Relaxed structures: P6/mmm YSi2(11-20) on R-3m Pt3Te4(0001)

2 cells of YSi2(11-20) on 4 of Pt3Te4(0001), with [1-101] along [1-210]; the film is strained by +0.5% and −1.7% in the plane and +1.3% along its normal. The learned potential PET-MAD placed the film on the substrate, for up to three pairs of terminations. DFT then relaxed up to 6 Å on each side of the interface, with the rest of the substrate held and the rest of the film rigid, and the same atoms of each slab alone.

The interface (12 Pt, 24 Si, 16 Te and 12 Y atoms), relaxed in r2SCAN+rVV10:
64
Lattice="7.9939 0 0 -3.997 6.923 0 0 0 35.84" pbc="T T F"
Te -0.011 2.303 6.642
Te 3.986 2.303 6.642
Te -2.01 5.765 6.642
Te 1.987 5.765 6.642
Pt 1.987 1.148 8.046
Pt 5.984 1.148 8.046
Pt -0.011 4.609 8.046
Pt 3.986 4.609 8.046
Te 1.987 3.458 9.432
Te 5.984 3.458 9.432
Te -0.011 6.92 9.432
Te 3.986 6.92 9.432
Te 0.051 2.271 12.113
Te 4.051 2.267 12.086
Te -1.947 5.732 12.114
Te 2.053 5.729 12.086
Pt 2.04 1.131 13.321
Pt 6.023 1.12 13.319
Pt 0.041 4.592 13.321
Pt 4.024 4.581 13.319
Pt -1.965 3.436 14.762
Pt 2.019 3.438 14.795
Pt -3.964 6.898 14.762
Pt 0.021 6.899 14.795
Te 0.011 2.278 16.008
Te 4.021 2.295 15.971
Te -1.988 5.74 16.008
Te 2.023 5.756 15.971
Si 2.82 1.552 18.949
Si 4.83 2.827 18.883
Si 0.821 5.013 18.949
Si 2.832 6.289 18.883
Y -0.16 2.198 19.155
Y -2.159 5.659 19.155
Y 4.841 0.468 21.027
Si 5.802 3.325 21.02
Y 2.843 3.929 21.027
Si 3.804 6.787 21.02
Si 1.849 1.062 21.053
Si -0.15 4.524 21.053
Si 2.857 1.645 23.069
Y -0.141 2.205 23.105
Si 4.864 2.771 23.076
Si 0.858 5.106 23.069
Y -2.14 5.666 23.105
Si 2.866 6.232 23.076
Y 4.864 0.483 25.072
Si 1.866 1.057 25.093
Si 5.862 3.367 25.089
Y 2.866 3.944 25.072
Si -0.132 4.519 25.093
Si 3.864 6.828 25.089
Si 2.833 1.621 27.129
Si 4.894 2.807 27.126
Si 0.834 5.083 27.129
Si 2.895 6.269 27.126
Y -0.132 2.213 27.151
Y -2.13 5.675 27.151
Y 4.862 0.483 28.944
Y 2.864 3.945 28.944
Si 1.911 1.085 29.228
Si 5.819 3.338 29.221
Si -0.088 4.546 29.228
Si 3.82 6.8 29.221

The strained slab of P6/mmm YSi2(11-20) alone (24 Si and 12 Y atoms), relaxed in r2SCAN+rVV10:
36
Lattice="7.9939 0 0 -3.997 6.923 0 0 0 24" pbc="T T F"
Si 2.836 1.561 6.867
Si 4.851 2.841 6.868
Si 0.838 5.022 6.867
Si 2.853 6.303 6.868
Y -0.154 2.201 7.155
Y -2.152 5.662 7.155
Y 4.842 0.47 8.986
Si 1.866 1.06 8.965
Si 5.821 3.341 8.965
Y 2.844 3.931 8.986
Si -0.133 4.521 8.965
Si 3.823 6.803 8.965
Si 2.841 1.642 10.994
Y -0.155 2.2 11.016
Si 4.84 2.758 10.992
Si 0.842 5.104 10.994
Y -2.154 5.661 11.016
Si 2.842 6.219 10.992
Y 4.841 0.47 12.991
Si 1.843 1.044 13.011
Si 5.839 3.354 13.008
Y 2.842 3.931 12.991
Si -0.156 4.506 13.011
Si 3.841 6.815 13.008
Si 2.81 1.609 15.048
Si 4.87 2.794 15.045
Si 0.811 5.07 15.048
Si 2.872 6.256 15.045
Y -0.155 2.2 15.07
Y -2.154 5.662 15.07
Y 4.839 0.47 16.863
Y 2.84 3.932 16.863
Si 1.887 1.072 17.147
Si 5.795 3.325 17.14
Si -0.111 4.534 17.147
Si 3.797 6.787 17.14

The interface (12 Pt, 24 Si, 16 Te and 12 Y atoms), relaxed in r2SCAN+rVV10:
64
Lattice="7.9939 0 0 -3.997 6.923 0 0 0 35.84" pbc="T T F"
Te 0.002 2.305 6.687
Te 3.999 2.305 6.687
Te -1.997 5.767 6.687
Te 2 5.767 6.687
Pt 2.001 1.151 7.891
Pt 5.997 1.151 7.891
Pt 0.002 4.613 7.891
Pt 3.999 4.613 7.891
Pt -1.995 3.46 9.363
Pt 2.002 3.46 9.363
Pt -3.993 6.922 9.363
Pt 0.004 6.922 9.363
Te 0.005 2.308 10.593
Te 4.002 2.308 10.593
Te -1.994 5.77 10.593
Te 2.003 5.77 10.593
Te 2.039 1.147 13.175
Te 6.026 1.133 13.187
Te 0.041 4.608 13.175
Te 4.028 4.595 13.187
Pt -1.964 3.438 14.571
Pt 2.033 3.446 14.581
Pt -3.962 6.9 14.571
Pt 0.035 6.908 14.581
Te 0.022 2.28 15.959
Te 4.03 2.292 15.956
Te -1.976 5.741 15.959
Te 2.031 5.753 15.956
Si 4.928 2.876 18.843
Si 2.93 6.337 18.843
Si 2.912 1.593 18.864
Si 0.914 5.055 18.864
Y -0.08 2.24 19.096
Y -2.079 5.701 19.096
Y 4.918 0.507 20.957
Si 1.935 1.101 20.97
Si 5.893 3.379 20.965
Y 2.92 3.968 20.957
Si -0.063 4.562 20.97
Si 3.894 6.84 20.965
Si 2.927 1.678 22.993
Y -0.067 2.247 23.025
Si 4.923 2.809 22.996
Si 0.928 5.14 22.993
Y -2.066 5.708 23.025
Si 2.924 6.271 22.996
Y 4.932 0.516 24.989
Si 1.933 1.09 25.01
Si 5.93 3.4 25.007
Y 2.933 3.978 24.989
Si -0.065 4.552 25.01
Si 3.931 6.861 25.007
Si 2.9 1.655 27.047
Si 4.961 2.84 27.044
Si 0.902 5.116 27.047
Si 2.963 6.302 27.044
Y -0.065 2.247 27.069
Y -2.063 5.708 27.069
Y 4.93 0.516 28.862
Y 2.931 3.978 28.862
Si 1.978 1.118 29.146
Si 5.886 3.372 29.139
Si -0.021 4.58 29.146
Si 3.888 6.833 29.139
